Relaxed crystal structures

TiTaVC2 (R3m), relaxed in r2SCAN:
{"group": "R3m", "cell": {"a": 3.041, "c": 21.513}, "sites": [["Ti", "3a", 0, 0, 0], ["Ta", "3a", 0, 0, 0.7826], ["V", "3a", 0, 0, 0.2245], ["C", "3a", 0, 0, 0.3925], ["C", "3a", 0, 0, 0.6054]]}

TiTa2V2C3 (R-3m), relaxed in r2SCAN:
{"group": "R-3m", "cell": {"a": 3.03, "c": 35.673}, "sites": [["Ti", "3a", 0, 0, 0], ["C", "6c", 0, 0, 0.3699], ["V", "6c", 0, 0, 0.7319], ["Ta", "6c", 0, 0, 0.1309], ["C", "3b", 0, 0, 0.5]]}

TiTaV3Al2C3 (R3m), relaxed in r2SCAN:
{"group": "R3m", "cell": {"a": 2.975, "c": 47.215}, "sites": [["Al", "3a", 0, 0, 0], ["Ta", "3a", 0, 0, 0.3814], ["C", "3a", 0, 0, 0.7417], ["Ti", "3a", 0, 0, 0.1017], ["C", "3a", 0, 0, 0.4635], ["V", "3a", 0, 0, 0.8189], ["Al", "3a", 0, 0, 0.1973], ["V", "3a", 0, 0, 0.9091], ["C", "3a", 0, 0, 0.5988], ["V", "3a", 0, 0, 0.2884]]}

Ti2Ta2V6GaAl3C6 (P-6m2), relaxed in r2SCAN:
{"group": "P-6m2", "cell": {"a": 2.971, "c": 31.471}, "sites": [["Ga", "1a", 0, 0, 0], ["Ta", "2h", "1/3", "2/3", 0.0706], ["C", "2i", "2/3", "1/3", 0.1127], ["V", "2g", 0, 0, 0.1464], ["Al", "2h", "1/3", "2/3", 0.2144], ["V", "2g", 0, 0, 0.2823], ["C", "2i", "2/3", "1/3", 0.3154], ["Ti", "2h", "1/3", "2/3", 0.3573], ["C", "2g", 0, 0, 0.3991], ["V", "2i", "2/3", "1/3", 0.4323], ["Al", "1d", "1/3", "2/3", 0.5]]}

TiTa2VC2 (P3m1), relaxed in r2SCAN:
{"group": "P3m1", "cell": {"a": 3.042, "c": 9.635}, "sites": [["Ta", "1b", "1/3", "2/3", 0], ["C", "1a", 0, 0, 0.131], ["Ti", "1c", "2/3", "1/3", 0.2562], ["Ta", "1b", "1/3", "2/3", 0.5102], ["C", "1a", 0, 0, 0.6451], ["V", "1c", "2/3", "1/3", 0.7565]]}
